Relaxed crystal structures

Sr4SiBi4 (P-43n), relaxed in r2SCAN+rVV10:
{"group": "P-43n", "cell": {"a": 13.741}, "sites": [["Sr", "8e", 0.3605, 0.3605, 0.3605], ["Sr", "24i", 0.3603, 0.1262, 0.1013], ["Si", "2a", 0, 0, 0], ["Si", "6c", 0.25, 0.5, 0], ["Bi", "8e", 0.1132, 0.1132, 0.1132], ["Bi", "24i", 0.1105, 0.3554, 0.3756]]}

Sr11Bi4Sb6 (I4/mmm), relaxed in r2SCAN+rVV10:
{"group": "I4/mmm", "cell": {"a": 12.481, "c": 18.738}, "sites": [["Sr", "16n", 0, 0.2504, 0.3087], ["Sr", "16n", 0, 0.3252, 0.1058], ["Sr", "4e", 0, 0, 0.1525], ["Sr", "8h", 0.3235, 0.3235, 0], ["Bi", "8j", 0.1368, 0.5, 0], ["Bi", "4e", 0, 0, 0.3832], ["Bi", "4d", 0, 0.5, 0.25], ["Sb", "8h", 0.1213, 0.1213, 0], ["Sb", "16m", 0.2104, 0.2104, 0.1813]]}

Sr9Cd4Bi8Te (Pbam), relaxed in r2SCAN+rVV10:
{"group": "Pbam", "cell": {"a": 23.207, "b": 13.336, "c": 4.897}, "sites": [["Sr", "2b", 0, 0, 0.5], ["Sr", "4g", 0.1384, 0.1294, 0], ["Sr", "4g", 0.0898, 0.4286, 0], ["Sr", "4g", 0.2658, 0.3721, 0], ["Sr", "4h", 0.3972, 0.2113, 0.5], ["Cd", "4h", 0.0501, 0.2553, 0.5], ["Cd", "4h", 0.2412, 0.1075, 0.5], ["Bi", "4g", 0.4902, 0.3101, 0], ["Bi", "4h", 0.3543, 0.4563, 0.5], ["Bi", "4g", 0.3106, 0.1163, 0], ["Bi", "4h", 0.1704, 0.309, 0.5], ["Te", "2d", 0, 0.5, 0.5]]}

Sr9Mg4AgBi9 (Pmc21), relaxed in r2SCAN+rVV10:
{"group": "Pmc2_1", "cell": {"a": 4.884, "b": 23.782, "c": 13.381}, "sites": [["Sr", "2b", 0.5, 0.745, 0], ["Sr", "2a", 0, 0.8832, 0.1514], ["Sr", "2a", 0, 0.6125, 0.8523], ["Sr", "2a", 0, 0.8422, 0.4556], ["Sr", "2a", 0, 0.6553, 0.5334], ["Sr", "2a", 0, 0.0067, 0.3858], ["Sr", "2a", 0, 0.4893, 0.605], ["Sr", "2b", 0.5, 0.1464, 0.2215], ["Sr", "2b", 0.5, 0.3598, 0.7589], ["Mg", "2b", 0.5, 0.7894, 0.2894], ["Mg", "2b", 0.5, 0.7048, 0.707], ["Mg", "2b", 0.5, 0.9899, 0.1389], ["Mg", "2b", 0.5, 0.5103, 0.8657], ["Bi", "2a", 0, 0.2492, 0.2991], ["Bi", "2a", 0, 0.2557, 0.6942], ["Bi", "2b", 0.5, 0.0981, 0.4705], ["Bi", "2b", 0.5, 0.401, 0.5218], ["Bi", "2a", 0, 0.0541, 0.1347], ["Bi", "2a", 0, 0.4455, 0.856], ["Bi", "2b", 0.5, 0.9134, 0.3195], ["Bi", "2b", 0.5, 0.5854, 0.6752], ["Bi", "2b", 0.5, 0.7519, 0.5028], ["Ag", "2a", 0, 0.1511, 0.4123]]}

Sr4SnBi4 (P-43n), relaxed in r2SCAN+rVV10:
{"group": "P-43n", "cell": {"a": 13.999}, "sites": [["Sr", "8e", 0.3602, 0.3602, 0.3602], ["Sr", "24i", 0.36, 0.1275, 0.1012], ["Sn", "2a", 0, 0, 0], ["Sn", "6c", 0.25, 0.5, 0], ["Bi", "8e", 0.1187, 0.1187, 0.1187], ["Bi", "24i", 0.1162, 0.3608, 0.3706]]}

K4Sr12Sn7Bi12 (P-43n), relaxed in r2SCAN+rVV10:
{"group": "P-43n", "cell": {"a": 13.937}, "sites": [["K", "8e", 0.3444, 0.3444, 0.3444], ["Sr", "24i", 0.3513, 0.1177, 0.1008], ["Sn", "6c", 0.25, 0.5, 0], ["Sn", "8e", 0.0755, 0.0755, 0.0755], ["Bi", "24i", 0.0994, 0.3634, 0.3599]]}

K4Sr28Sn11Bi28 (P23), relaxed in r2SCAN+rVV10:
{"group": "P23", "cell": {"a": 13.984}, "sites": [["K", "4e", 0.8472, 0.8472, 0.8472], ["Sr", "4e", 0.3588, 0.3588, 0.3588], ["Sr", "12j", 0.3537, 0.1193, 0.0998], ["Sr", "12j", 0.6278, 0.8598, 0.6015], ["Sn", "1b", 0.5, 0.5, 0.5], ["Sn", "6h", 0.251, 0.5, 0], ["Sn", "4e", 0.0754, 0.0754, 0.0754], ["Bi", "4e", 0.6187, 0.6187, 0.6187], ["Bi", "12j", 0.1126, 0.3596, 0.3636], ["Bi", "12j", 0.8631, 0.6061, 0.8686]]}

K4Sr28Pb11Bi28 (P23), relaxed in r2SCAN+rVV10:
{"group": "P23", "cell": {"a": 14.062}, "sites": [["K", "4e", 0.8472, 0.8472, 0.8472], ["Sr", "4e", 0.3593, 0.3593, 0.3593], ["Sr", "12j", 0.355, 0.1169, 0.1006], ["Sr", "12j", 0.6282, 0.86, 0.6019], ["Pb", "1b", 0.5, 0.5, 0.5], ["Pb", "6h", 0.2535, 0.5, 0], ["Pb", "4e", 0.0786, 0.0786, 0.0786], ["Bi", "4e", 0.6209, 0.6209, 0.6209], ["Bi", "12j", 0.1145, 0.3619, 0.3592], ["Bi", "12j", 0.8651, 0.6066, 0.8666]]}

Rb4Sr28Sn11Bi28 (P23), relaxed in r2SCAN+rVV10:
{"group": "P23", "cell": {"a": 14.036}, "sites": [["Rb", "4e", 0.8449, 0.8449, 0.8449], ["Sr", "4e", 0.3581, 0.3581, 0.3581], ["Sr", "12j", 0.3532, 0.118, 0.1001], ["Sr", "12j", 0.6266, 0.8593, 0.6011], ["Sn", "1b", 0.5, 0.5, 0.5], ["Sn", "6h", 0.2517, 0.5, 0], ["Sn", "4e", 0.0751, 0.0751, 0.0751], ["Bi", "4e", 0.6184, 0.6184, 0.6184], ["Bi", "12j", 0.1108, 0.36, 0.3623], ["Bi", "12j", 0.8645, 0.5998, 0.867]]}

K4Sr28Sn11Bi28 (P-4), relaxed in r2SCAN+rVV10:
{"group": "P-4", "cell": {"a": 14.005, "c": 13.957}, "sites": [["K", "4h", 0.8493, 0.1437, 0.8427], ["Sr", "4h", 0.8665, 0.8817, 0.6593], ["Sr", "4h", 0.603, 0.3616, 0.8772], ["Sr", "4h", 0.6002, 0.6437, 0.6221], ["Sr", "4h", 0.6325, 0.1002, 0.1073], ["Sr", "4h", 0.6256, 0.8986, 0.3882], ["Sr", "4h", 0.8662, 0.3605, 0.1089], ["Sr", "4h", 0.8594, 0.6433, 0.3895], ["Sn", "4h", 0.9221, 0.0743, 0.0743], ["Sn", "2g", 0, 0.5, 0.2526], ["Sn", "1b", 0, 0, 0.5], ["Sn", "4h", 0.7504, 0.5068, 0.7508], ["Bi", "4h", 0.6239, 0.3608, 0.1204], ["Bi", "4h", 0.613, 0.6404, 0.3781], ["Bi", "4h", 0.8669, 0.8863, 0.3945], ["Bi", "4h", 0.8628, 0.3823, 0.8682], ["Bi", "4h", 0.8609, 0.6376, 0.6356], ["Bi", "4h", 0.6126, 0.1211, 0.868], ["Bi", "4h", 0.625, 0.8848, 0.6318]]}

K4Sr28Sn11Bi28 (P222), relaxed in r2SCAN+rVV10:
{"group": "P222", "cell": {"a": 13.989, "b": 14.024, "c": 14.05}, "sites": [["K", "4u", 0.3491, 0.1191, 0.0968], ["Sr", "4u", 0.847, 0.8474, 0.8481], ["Sr", "4u", 0.3625, 0.3562, 0.3605], ["Sr", "4u", 0.1037, 0.3595, 0.1242], ["Sr", "4u", 0.1299, 0.1018, 0.3622], ["Sr", "4u", 0.6234, 0.8618, 0.6004], ["Sr", "4u", 0.5979, 0.6267, 0.8593], ["Sr", "4u", 0.8575, 0.6009, 0.6285], ["Sn", "1h", 0.5, 0.5, 0.5], ["Sn", "2k", 0.2536, 0.5, 0], ["Sn", "2n", 0, 0.2518, 0.5], ["Sn", "2r", 0.5, 0, 0.2462], ["Sn", "4u", 0.0755, 0.0747, 0.0751], ["Bi", "4u", 0.6176, 0.6193, 0.619], ["Bi", "4u", 0.1153, 0.3591, 0.3671], ["Bi", "4u", 0.369, 0.113, 0.3625], ["Bi", "4u", 0.3568, 0.3672, 0.1151], ["Bi", "4u", 0.8655, 0.6121, 0.8723], ["Bi", "4u", 0.8713, 0.8622, 0.6131], ["Bi", "4u", 0.6147, 0.8638, 0.8528]]}
